Relaxed structures from a DFT study of these cases:
- an O vacancy with added N near the interface of amorphous Al2O3 on amorphous InGaZnO4
- an O vacancy near the interface of amorphous Al2O3 on amorphous InGaZnO4

They can include metastable forms and reference structures, such as a clean host or a free molecule. Learned potentials proposed many of the starting structures, and made any amorphous part.

A periodic cell (Al52Ga20In20NO157Zn20, charge +4, net moment 1 μB), relaxed in r2SCAN:
270
Lattice="11 0 0 0 11 0 0 0 25.6374" pbc="T T T"
O 0.336 9.985 0.184
O 7.596 9.572 0.284
Ga 8.32 3.969 0.428
In 2.623 4.049 0.552
O 5.729 7.284 0.573
Zn 7.026 0.363 0.72
Zn 3.645 0.629 0.658
In 3.664 7.645 0.973
Ga 5.721 5.419 1.112
O 1.533 7.805 1.074
In 9.452 9.178 1.07
O 5.913 3.328 1.198
O 9 5.495 1.214
O 3.878 5.511 1.321
In 0.027 6.257 1.275
O 3.39 9.903 1.548
O 3.179 2.272 1.648
O 9.122 2.776 1.603
Zn 0.022 2.994 1.673
O 0.466 1.062 1.763
Zn 1.513 9.706 1.823
O 0.995 4.555 2.193
O 5.837 0.381 2.342
O 8.819 10.728 2.44
Ga 5.785 2.209 2.584
O 9.7 7.689 2.589
O 6.409 5.668 2.883
O 4.333 7.802 3.044
Ga 10.399 0.386 3.088
Zn 8.488 5.973 3.059
Ga 2.878 2.107 3.439
Zn 8.851 2.972 3.506
O 0.449 9.824 3.487
In 4.299 9.964 3.46
O 1.034 6.793 3.689
O 7.161 2.182 3.828
O 4.613 2.795 3.914
Zn 4.993 4.805 3.983
Ga 1.365 4.952 4.003
Ga 10.768 8.11 4.038
In 7.388 0.005 4.115
O 2.971 0.456 4.188
Zn 2.881 7.215 4.17
O 1.647 3.083 4.333
O 9.401 4.611 4.297
In 6.046 7.427 4.287
O 10.097 1.541 4.481
O 6.028 9.491 4.489
O 3.215 5.295 4.608
O 7.955 6.961 4.984
Zn 1.639 10.318 5.031
O 2.943 8.905 5.098
O 8.758 10.088 5.448
Ga 5.782 2.522 5.485
O 6.192 4.343 5.535
Zn 0.127 2.995 5.595
O 0.862 4.952 5.927
O 10.68 8.216 5.853
O 6.675 1.012 5.969
In 8.288 5.043 5.974
O 5.106 6.922 6.131
In 9.73 0.59 6.449
In 2.811 4.136 6.418
O 4.206 2.453 6.607
In 8.637 8.296 6.599
O 0.767 10.808 6.696
Zn 0.269 6.559 6.757
In 3.846 8.351 6.889
Zn 2.793 1.007 7.023
O 9.739 2.669 7.02
O 1.531 2.537 7.09
Zn 5.675 5.459 7.324
O 4.163 10.496 7.282
O 9.372 6.37 7.399
O 1.736 7.696 7.6
In 6.353 10.898 7.655
O 7.423 4.445 7.802
Ga 0.736 9.281 7.761
O 7.042 8.915 7.852
O 4.031 4.594 8.128
O 8.449 0.458 8.16
In 8.085 2.578 8.513
Ga 4.447 2.737 8.535
O 6.085 1.874 8.684
In 0.211 3.029 8.654
O 10.094 9.099 8.663
Zn 8.492 5.566 9.018
O 4.171 8.385 8.988
O 3.286 1.265 9.138
O 1.91 9.84 9.202
Ga 3.82 10.293 9.155
O 5.953 6.166 9.252
O 9.464 3.87 9.615
Zn 2.262 7.76 9.573
In 6.251 8.196 9.644
O 10.847 1.261 9.722
O 1.679 3.796 9.887
O 5.563 10.454 9.944
Zn 1.546 0.524 10.024
In 9.327 10.919 10.017
Ga 4.612 5.284 10.121
Ga 9.964 7.924 10.142
O 8.307 7.071 10.269
O 4.57 3.41 10.387
O 0.52 7.018 10.386
Zn 6.113 1.398 10.629
O 8.067 1.546 10.628
O 3.162 6.399 10.709
Ga 2.877 2.86 11.03
In 1.284 5.306 11.323
O 9.759 9.351 11.382
In 9.32 2.93 11.583
O 3.204 9.232 11.582
O 2.185 1.28 11.675
Zn 7.471 6.163 11.92
O 5.766 8.519 11.946
O 5.358 5.902 11.97
Ga 4.176 7.447 11.979
Zn 4.861 10.333 12.008
O 5.189 1.195 12.313
O 10.861 4.127 12.283
O 2.702 4.097 12.384
O 8.012 4.401 12.403
O 10.183 1.179 12.734
Ga 2.011 8.965 12.954
Ga 1.011 1.165 13.051
Zn 4.289 4.684 13.114
Ga 9.696 8.726 13.143
O 8.184 7.612 13.22
O 0.453 7.97 13.401
O 3.168 7.6 13.554
Ga 6.625 8.488 13.673
Ga 5.919 1.848 13.834
O 1.611 10.543 13.848
O 7.747 2.124 13.976
Al 0.147 3.945 13.993
O 5.745 3.731 14.063
Al 7.88 3.941 14.087
O 6.361 10.224 14.122
O 0.998 2.434 14.353
O 1.183 5.292 14.374
O 9.539 9.774 14.623
In 9.326 0.896 14.696
O 9.559 3.928 14.814
Al 0.712 6.902 14.863
O 5.621 7.606 15.013
O 3.995 5.566 15.068
O 7.353 5.355 15.191
Al 3.713 7.443 15.282
Al 5.604 4.951 15.379
O 5.337 1.31 15.572
Al 1.963 10.33 15.586
O 10.181 7.162 15.685
O 3.38 9.285 15.679
Al 6.329 10.823 15.75
O 2.999 3.205 15.873
Al 2.349 4.903 15.873
O 2.054 6.9 16.014
Al 8.604 6.396 16.072
Al 1.299 2.304 16.162
Al 9.759 8.902 16.225
O 7.975 0.164 16.265
O 10.408 1.741 16.341
O 8.031 8.107 16.339
O 2.251 0.82 16.41
O 0.527 9.592 16.355
O 0.629 4.006 16.535
Al 4.463 2.565 16.568
Al 9.803 3.496 16.653
Al 6.266 7.842 16.663
O 5.594 3.961 16.852
O 8.026 2.887 17.028
O 5.779 9.658 17.05
O 8.943 5.098 17.23
O 4.187 7.44 17.153
Al 3.997 9.188 17.409
Al 7.21 4.401 17.549
Al 8.049 1.271 17.612
O 6.661 6.389 17.604
O 2.581 5.023 17.703
Al 2.669 6.731 17.992
Al 0.965 9.474 18.084
O 2.697 10.118 18.121
O 4.165 1.888 18.198
O 1.372 2.238 18.223
Al 2.632 0.947 18.329
O 10.057 8.918 18.277
O 6.537 0.857 18.41
Al 1.147 4.162 18.412
O 1.343 7.827 18.488
O 10.166 3.342 18.559
O 9.19 0.828 18.852
O 0.157 5.589 18.862
Al 6.074 10.199 18.938
Al 10.756 1.735 18.976
Al 10.685 7.275 19.111
O 4.879 8.873 19.12
Al 9.485 4.898 19.189
O 8.99 6.669 19.248
O 0.379 10.791 19.198
Al 7.282 6.531 19.277
O 7.391 4.63 19.35
Al 5.332 1.608 19.494
O 7.711 9.633 19.501
Al 9.581 10.229 19.491
O 3.355 6.589 19.715
N 7.382 8.409 20.121
O 2.794 0.721 20.185
O 1.831 4.107 20.245
O 5.237 0.031 20.308
Al 4.666 7.583 20.299
O 5.915 6.35 20.392
O 6.11 2.716 20.62
O 0.313 1.797 20.674
Al 1.199 0.169 20.767
Al 6.108 4.61 20.872
Al 2.872 5.379 20.88
O 10.881 7.48 20.884
O 9.738 4.69 20.951
O 2.017 9.494 20.96
Al 3.72 10.276 21.035
O 9.616 10.376 21.32
O 7.342 8.535 21.412
Al 1.244 3.01 21.494
O 4.313 4.512 21.564
Al 10.993 5.78 21.724
Al 1.301 8.102 21.74
O 4.263 8.562 21.707
O 1.798 6.356 21.944
Al 6.848 1.972 22.078
Al 8.111 9.955 22.195
O 7.183 4.888 22.335
O 8.47 2.513 22.448
O 1.014 0.244 22.546
Al 8.919 4.372 22.497
O 6.919 0.224 22.626
O 2.619 2.478 22.561
O 3.924 0.022 22.724
O 0.462 4.089 22.651
Al 4.085 3.413 22.968
O 9.784 6.051 23.044
Al 10.584 10.3 23.108
O 5.642 2.551 23.189
Al 2.473 0.851 23.297
O 0.58 8.733 23.269
Al 4.283 8.051 23.437
O 5.02 6.502 23.478
O 9.074 9.275 23.482
Al 6.568 5.848 23.731
Al 5.412 10.93 23.686
Al 9.335 7.521 23.89
Al 8.952 2.018 24.102
O 5.527 9.217 24.107
O 7.625 7.197 24.227
O 10.13 0.727 24.281
O 9.418 3.782 24.365
Al 0.225 4.096 24.387
O 2.902 8.209 24.542
O 4.073 3.558 24.72
O 2.209 0.614 24.966
Al 1.112 8.412 24.999
Al 5.763 2.765 25.068
O 6.72 4.703 25.122
O 5.283 0.885 25.183
O 7.559 2.034 25.178
O 1.089 5.324 25.245
Al 6.641 8.333 25.178
O 10.328 7.672 25.345
O 0.694 2.712 25.381
Al 0.55 0.859 25.575

A periodic cell (Al52Ga20In20NO157Zn20, charge +4, net moment 1 μB), relaxed in r2SCAN:
270
Lattice="11 0 0 0 11 0 0 0 25.6374" pbc="T T T"
O 0.335 9.998 0.128
O 7.587 9.59 0.306
Ga 8.297 3.935 0.458
In 2.623 4.073 0.573
O 5.748 7.29 0.581
Zn 3.668 0.653 0.687
Zn 7.051 0.391 0.754
In 3.666 7.668 0.961
O 1.528 7.822 1.048
In 9.461 9.188 1.036
Ga 5.721 5.44 1.127
O 5.932 3.365 1.214
O 8.993 5.474 1.21
O 3.877 5.54 1.329
In 0.023 6.266 1.264
O 3.39 9.916 1.549
O 9.148 2.763 1.628
O 3.207 2.297 1.67
Zn 0.041 2.988 1.715
O 0.489 1.046 1.764
Zn 1.506 9.718 1.791
O 1.006 4.571 2.18
O 5.824 0.404 2.343
O 8.815 10.741 2.419
Ga 5.768 2.231 2.591
O 9.7 7.693 2.559
O 6.411 5.682 2.896
O 4.338 7.814 3.034
Ga 10.395 0.387 3.08
Zn 8.489 5.974 3.054
Ga 2.88 2.115 3.455
Zn 8.854 2.972 3.526
O 0.445 9.823 3.466
In 4.288 9.971 3.468
O 1.034 6.797 3.67
O 7.156 2.192 3.826
O 4.61 2.81 3.932
Zn 4.999 4.821 4.004
Ga 1.362 4.96 4.001
Ga 10.763 8.11 4.017
In 7.388 0.017 4.113
Zn 2.882 7.216 4.149
O 2.969 0.467 4.21
O 1.614 3.085 4.302
O 9.409 4.619 4.295
In 6.054 7.443 4.282
O 10.095 1.537 4.476
O 6.026 9.506 4.486
O 3.211 5.295 4.606
O 7.964 6.971 4.976
Zn 1.625 10.307 5.019
O 2.939 8.903 5.083
O 8.761 10.092 5.434
Ga 5.788 2.53 5.494
O 6.202 4.349 5.541
Zn 0.13 2.998 5.598
O 10.682 8.217 5.83
O 0.868 4.959 5.924
O 6.685 1.02 5.973
In 8.296 5.056 5.973
O 5.107 6.918 6.117
In 9.732 0.59 6.444
In 2.816 4.154 6.43
O 4.211 2.463 6.607
In 8.649 8.304 6.596
Zn 0.276 6.571 6.748
O 0.77 10.81 6.688
In 3.846 8.349 6.875
Zn 2.802 1.009 6.998
O 9.748 2.667 7.017
O 1.54 2.545 7.081
Zn 5.684 5.463 7.326
O 4.169 10.493 7.259
O 9.382 6.374 7.393
O 1.74 7.705 7.589
In 6.359 10.897 7.653
O 7.437 4.446 7.8
O 7.047 8.912 7.843
Ga 0.747 9.292 7.764
O 4.037 4.596 8.131
O 8.455 0.456 8.154
In 8.091 2.577 8.511
Ga 4.446 2.732 8.539
O 10.096 9.096 8.643
O 6.09 1.877 8.683
In 0.222 3.025 8.651
Zn 8.508 5.561 9.013
O 4.173 8.386 8.973
O 3.287 1.255 9.114
Ga 3.824 10.295 9.131
O 5.954 6.166 9.244
O 1.914 9.843 9.2
O 9.477 3.866 9.61
Zn 2.27 7.763 9.569
In 6.254 8.194 9.638
O 10.858 1.258 9.719
O 1.673 3.804 9.895
O 5.567 10.451 9.921
Zn 1.562 0.529 10.03
In 9.335 10.916 10.009
Ga 4.614 5.281 10.114
Ga 9.965 7.92 10.123
O 8.312 7.063 10.257
O 4.562 3.406 10.387
O 0.524 7.02 10.373
Zn 6.125 1.385 10.625
O 8.077 1.541 10.62
O 3.165 6.394 10.694
Ga 2.872 2.883 11.046
In 1.278 5.319 11.332
O 9.767 9.345 11.363
In 9.342 2.921 11.574
O 3.197 9.213 11.575
O 2.19 1.3 11.677
Zn 7.473 6.14 11.914
O 5.763 8.518 11.929
O 5.363 5.889 11.958
Ga 4.179 7.435 11.968
Zn 4.84 10.319 11.987
O 5.195 1.17 12.3
O 10.853 4.146 12.3
O 2.697 4.119 12.397
O 8.009 4.369 12.389
O 10.191 1.189 12.736
Ga 2.004 8.943 12.949
Ga 1.018 1.17 13.057
Zn 4.299 4.68 13.119
Ga 9.694 8.705 13.118
O 8.18 7.595 13.179
O 0.445 7.946 13.396
O 3.145 7.55 13.524
Ga 6.638 8.489 13.657
Ga 5.922 1.8 13.831
O 1.62 10.54 13.812
O 7.743 2.094 13.991
Al 0.127 3.938 14.012
O 5.728 3.689 14.059
Al 7.877 3.906 14.071
O 6.382 10.217 14.134
O 0.989 2.435 14.37
O 1.163 5.277 14.414
O 9.506 9.759 14.581
In 9.329 0.874 14.702
O 9.541 3.883 14.841
Al 0.696 6.9 14.878
O 5.596 7.594 14.956
O 4.007 5.548 15.088
O 7.355 5.309 15.158
Al 3.716 7.425 15.245
Al 5.612 4.907 15.387
O 5.347 1.27 15.565
O 3.369 9.258 15.616
Al 1.975 10.34 15.556
O 10.16 7.133 15.694
Al 6.351 10.794 15.774
O 2.997 3.222 15.91
Al 2.343 4.902 15.889
O 2.067 6.891 16.005
Al 8.574 6.357 16.059
Al 1.298 2.301 16.18
O 7.984 8.069 16.242
Al 9.708 8.907 16.203
O 8.009 0.1 16.284
O 2.307 0.851 16.329
O 0.52 9.599 16.258
O 10.405 1.704 16.37
Al 4.462 2.515 16.546
O 0.592 3.991 16.576
Al 6.237 7.817 16.602
Al 9.789 3.445 16.691
O 5.614 3.892 16.842
O 5.72 9.613 17.035
O 4.195 7.444 17.149
O 8.058 2.789 17.166
O 8.927 5.064 17.262
Al 3.931 9.193 17.36
O 6.648 6.325 17.499
Al 7.208 4.315 17.572
Al 8.142 1.128 17.697
O 2.506 5.035 17.735
Al 2.646 6.75 17.952
Al 0.906 9.471 17.994
O 2.605 10.133 17.985
O 10.003 8.933 18.1
O 4.236 1.802 18.167
O 1.378 2.19 18.217
Al 2.662 0.927 18.285
O 6.597 0.696 18.439
Al 1.068 4.16 18.439
O 1.303 7.82 18.412
O 10.208 3.328 18.626
Al 6.016 10.062 18.918
O 9.257 0.655 18.956
Al 10.768 1.658 19.02
O 0.106 5.635 19.027
Al 10.603 7.361 19.029
O 7.199 8.662 19.065
Al 9.438 4.892 19.246
Al 7.245 6.595 19.153
O 4.571 9.019 19.172
O 0.457 10.721 19.25
O 7.351 4.654 19.354
O 8.943 6.678 19.361
Al 5.384 1.521 19.494
O 3.352 6.609 19.673
Al 9.8 10.005 19.755
O 2.937 0.682 20.133
N 8.014 9.147 20.053
O 1.791 4.099 20.262
O 5.942 6.463 20.329
Al 4.631 7.625 20.27
O 5.417 10.977 20.394
O 10.688 8.391 20.518
O 6.055 2.731 20.603
O 0.424 1.749 20.68
Al 1.349 0.144 20.765
Al 6.073 4.682 20.826
Al 2.794 5.429 20.8
O 9.704 4.551 20.999
O 2.152 9.499 21.004
Al 3.849 10.218 21.008
O 7.485 8.859 21.223
Al 1.345 2.939 21.506
O 4.25 4.615 21.549
O 9.621 10.639 21.535
O 1.494 6.478 21.624
Al 1.093 8.253 21.584
O 4.373 8.541 21.731
Al 0.014 5.487 21.765
Al 6.784 1.992 22.075
O 7.117 4.955 22.312
Al 8.142 10.092 22.337
O 2.714 2.446 22.548
O 8.396 2.549 22.46
Al 8.799 4.378 22.512
O 1.096 0.232 22.561
O 3.985 0.001 22.728
O 0.607 4.046 22.692
O 6.914 0.299 22.758
O 9.799 6.103 22.921
Al 4.091 3.493 22.972
Al 10.594 10.382 23.122
O 5.644 2.656 23.199
O 0.504 8.724 23.219
Al 2.549 0.827 23.314
Al 4.284 8.07 23.446
O 4.974 6.5 23.538
O 9.07 9.319 23.579
Al 6.537 5.875 23.749
Al 5.419 10.928 23.746
Al 9.364 7.553 23.845
Al 8.938 2.052 24.087
O 7.638 7.207 24.194
O 5.528 9.216 24.152
O 10.153 0.802 24.29
O 9.434 3.822 24.316
Al 0.238 4.08 24.416
O 2.882 8.231 24.518
O 4.057 3.606 24.731
O 2.243 0.645 24.983
Al 1.098 8.41 24.955
Al 5.759 2.822 25.07
O 6.714 4.714 25.114
O 5.299 0.938 25.201
O 7.58 2.101 25.212
O 1.087 5.345 25.226
Al 6.666 8.334 25.189
O 10.332 7.655 25.324
O 0.715 2.729 25.42
Al 0.574 0.881 25.574

A periodic cell (Al52Ga20In20NO157Zn20, charge +3), relaxed in r2SCAN:
270
Lattice="11 0 0 0 11 0 0 0 25.6374" pbc="T T T"
O 0.325 9.999 0.181
O 7.598 9.598 0.28
Ga 8.307 3.944 0.433
In 2.607 4.074 0.551
O 5.739 7.313 0.601
Zn 7.004 0.385 0.704
Zn 3.632 0.657 0.669
In 3.653 7.662 0.978
Ga 5.716 5.446 1.12
O 1.509 7.815 1.08
In 9.447 9.187 1.074
O 5.898 3.353 1.218
O 8.98 5.483 1.219
O 3.87 5.535 1.319
In 0.003 6.26 1.258
O 3.39 9.917 1.546
O 9.125 2.774 1.632
O 3.167 2.302 1.655
Zn 0.022 3.002 1.679
O 0.463 1.067 1.765
Zn 1.51 9.724 1.816
O 0.988 4.573 2.194
O 5.844 0.392 2.347
O 8.831 10.719 2.463
Ga 5.798 2.218 2.596
O 9.706 7.684 2.586
O 6.403 5.675 2.897
O 4.328 7.811 3.049
Ga 10.41 0.388 3.099
Zn 8.487 5.967 3.066
Ga 2.882 2.113 3.443
Zn 8.863 2.966 3.53
O 0.462 9.826 3.495
In 4.306 9.969 3.456
O 1.052 6.798 3.709
O 7.168 2.181 3.847
O 4.619 2.788 3.929
Zn 5.004 4.797 4.003
Ga 1.371 4.957 4.006
Ga 10.779 8.109 4.033
In 7.4 0.003 4.128
O 2.969 0.453 4.172
Zn 2.893 7.218 4.194
O 1.644 3.085 4.33
O 9.405 4.612 4.308
In 6.047 7.428 4.292
O 10.11 1.536 4.498
O 6.036 9.49 4.481
O 3.224 5.289 4.611
O 7.957 6.958 4.987
Zn 1.655 10.312 5.042
O 2.968 8.91 5.117
Ga 5.785 2.507 5.503
O 8.774 10.087 5.457
Zn 0.139 2.993 5.611
O 6.197 4.329 5.553
O 10.687 8.21 5.846
O 0.875 4.946 5.934
O 6.671 0.99 5.983
In 8.29 5.043 5.982
O 5.113 6.913 6.137
In 2.825 4.126 6.423
In 9.753 0.577 6.468
O 4.213 2.433 6.62
In 8.655 8.29 6.603
O 0.795 10.798 6.717
Zn 0.285 6.561 6.751
In 3.874 8.355 6.91
O 9.757 2.655 7.034
Zn 2.805 0.99 7.072
O 1.546 2.528 7.1
Zn 5.681 5.453 7.348
O 4.171 10.482 7.325
O 9.39 6.36 7.397
O 1.755 7.694 7.601
In 6.365 10.885 7.685
O 7.443 4.436 7.812
O 7.052 8.89 7.847
Ga 0.769 9.283 7.796
O 4.037 4.583 8.122
O 8.463 0.441 8.168
In 8.103 2.566 8.527
Ga 4.462 2.736 8.55
O 6.101 1.875 8.696
In 0.235 3.018 8.671
O 10.114 9.086 8.662
Zn 8.527 5.548 9.02
O 4.193 8.366 9.012
O 3.309 1.249 9.162
O 1.934 9.813 9.248
Ga 3.855 10.269 9.218
O 5.965 6.151 9.265
O 9.489 3.853 9.624
Zn 2.283 7.718 9.566
O 10.876 1.228 9.698
In 6.283 8.183 9.66
O 1.693 3.787 9.911
O 5.626 10.436 9.932
In 9.347 10.906 10.026
Zn 1.573 0.509 10.053
Ga 9.988 7.911 10.143
Ga 4.648 5.277 10.179
O 8.332 7.058 10.256
O 4.581 3.405 10.391
O 0.536 6.989 10.376
Zn 6.133 1.356 10.636
O 8.089 1.529 10.628
O 3.179 6.395 10.727
Ga 2.899 2.856 11.055
In 1.3 5.298 11.354
O 9.799 9.34 11.377
In 9.346 2.907 11.597
O 3.29 9.257 11.64
O 2.189 1.286 11.69
Zn 7.501 6.144 11.912
O 5.83 8.467 11.925
O 5.372 5.879 11.982
Ga 4.208 7.449 11.982
Zn 4.971 10.305 12.187
O 5.199 1.211 12.315
O 10.873 4.121 12.306
O 2.728 4.099 12.398
O 8.031 4.378 12.37
O 10.194 1.164 12.737
Ga 2.067 8.953 12.991
Ga 1.02 1.144 13.069
Ga 9.739 8.719 13.142
Zn 4.274 4.717 13.187
O 8.238 7.592 13.178
O 0.489 7.954 13.411
O 3.198 7.554 13.557
Ga 6.671 8.404 13.683
Ga 5.909 1.915 13.826
O 1.634 10.534 13.848
O 7.743 2.115 13.939
Al 0.156 3.922 14.02
O 6.284 10.153 14.043
O 5.769 3.778 14.076
Al 7.895 3.932 14.06
O 1.025 2.421 14.355
O 1.195 5.272 14.387
O 9.559 9.773 14.609
In 9.311 0.892 14.707
O 9.562 3.825 14.816
Al 0.728 6.883 14.88
O 5.653 7.5 15.003
O 7.425 5.357 15.105
O 4.008 5.555 15.107
Al 3.731 7.432 15.311
Al 5.672 5.049 15.404
O 5.326 1.303 15.527
O 3.38 9.245 15.644
Al 1.996 10.32 15.592
O 10.202 7.106 15.708
Al 6.265 10.775 15.689
O 3.012 3.209 15.888
Al 2.364 4.897 15.895
O 2.071 6.877 16.028
Al 8.59 6.364 16.101
O 7.904 0.157 16.21
Al 1.326 2.288 16.161
O 8.067 8.108 16.205
Al 9.791 8.867 16.208
O 10.434 1.689 16.347
O 0.553 9.566 16.307
O 2.31 0.831 16.364
Al 4.487 2.561 16.548
O 0.629 3.973 16.542
Al 6.342 7.904 16.633
Al 9.797 3.415 16.673
O 5.625 3.949 16.818
O 5.711 9.592 16.888
O 8.001 2.77 17.147
O 8.937 4.997 17.2
O 4.191 7.455 17.213
O 6.721 6.335 17.428
Al 4.032 9.221 17.421
Al 7.215 4.327 17.574
Al 8.002 1.119 17.665
O 2.584 5.015 17.723
Al 2.687 6.731 18.002
Al 0.962 9.446 18.045
O 2.654 10.121 18.033
O 4.255 1.825 18.176
O 1.395 2.199 18.212
O 10.096 8.888 18.184
Al 2.674 0.926 18.311
Al 1.149 4.134 18.414
O 1.357 7.811 18.498
O 6.609 0.586 18.611
O 10.183 3.302 18.574
O 9.223 0.731 18.841
O 0.167 5.559 18.87
O 7.248 8.601 18.875
Al 10.764 1.68 18.961
O 9.007 6.628 19.137
Al 7.297 6.698 19.117
Al 10.687 7.255 19.071
Al 9.481 4.88 19.163
O 4.674 9.06 19.249
O 0.392 10.721 19.223
O 7.345 4.691 19.331
Al 6.167 10.038 19.443
Al 5.384 1.55 19.517
Al 9.634 10.141 19.538
O 3.389 6.585 19.722
N 8.191 8.944 19.926
O 2.793 0.681 20.156
O 1.85 4.095 20.244
Al 4.649 7.633 20.31
O 6.022 6.535 20.357
O 5.229 0.139 20.553
O 6.123 2.759 20.588
O 0.337 1.787 20.655
Al 1.201 0.156 20.778
Al 6.152 4.716 20.809
O 9.711 4.702 20.933
Al 2.871 5.387 20.869
O 10.87 7.48 20.853
O 7.202 9.508 20.882
O 2.01 9.488 21.003
Al 3.709 10.267 21.052
O 9.705 10.513 21.402
Al 1.248 3.004 21.487
O 4.348 4.588 21.545
Al 10.976 5.781 21.687
Al 1.275 8.095 21.738
O 4.255 8.557 21.756
O 1.778 6.35 21.93
Al 6.808 2.031 22.074
Al 8.136 10.139 22.215
O 7.175 4.942 22.321
O 8.445 2.557 22.438
Al 8.902 4.398 22.483
O 1.039 0.277 22.569
O 2.642 2.513 22.553
O 0.441 4.079 22.634
O 3.897 0.008 22.786
O 6.953 0.347 22.8
Al 4.091 3.484 22.955
O 9.785 6.062 23.029
Al 10.59 10.327 23.084
O 5.635 2.636 23.2
Al 2.483 0.891 23.32
O 0.553 8.735 23.27
O 9.036 9.267 23.424
O 5.003 6.517 23.532
Al 4.27 8.07 23.47
Al 6.556 5.858 23.738
Al 5.399 10.956 23.716
Al 9.326 7.539 23.862
Al 8.919 2.033 24.082
O 5.515 9.239 24.138
O 7.616 7.207 24.22
O 10.1 0.738 24.281
O 9.401 3.797 24.363
Al 0.204 4.105 24.371
O 2.882 8.22 24.564
O 4.049 3.602 24.718
O 2.196 0.655 24.989
Al 1.091 8.424 25.001
Al 5.745 2.817 25.074
O 6.698 4.717 25.13
O 5.272 0.934 25.201
O 7.556 2.093 25.209
O 1.068 5.335 25.234
Al 6.644 8.348 25.18
O 10.301 7.687 25.337
O 0.666 2.729 25.383
Al 0.527 0.876 25.571
